Relaxed surfaces of YS (Fm-3m)

Miller indices refer to the conventional cell with roughly a = 5.5 Å. A slab's termination, or an adsorbate's site, needn't be the most stable one. Unless it was free, the lattice is the bulk crystal's, which may come from another functional.

A (100) slab (6 S and 6 Y atoms), relaxed in r2SCAN:
12
Lattice="3.9073 0 0 0 3.9073 0 0 0 29.1145" pbc="T T F"
S 1.954 1.954 7.478
Y 0 0 7.844
Y 1.954 1.954 10.377
S 0 0 10.45
Y 0 0 13.124
S 1.954 1.954 13.198
S 0 0 15.917
Y 1.954 1.954 15.99
Y 0 0 18.737
S 1.954 1.954 18.664
Y 1.954 1.954 21.27
S 0 0 21.637
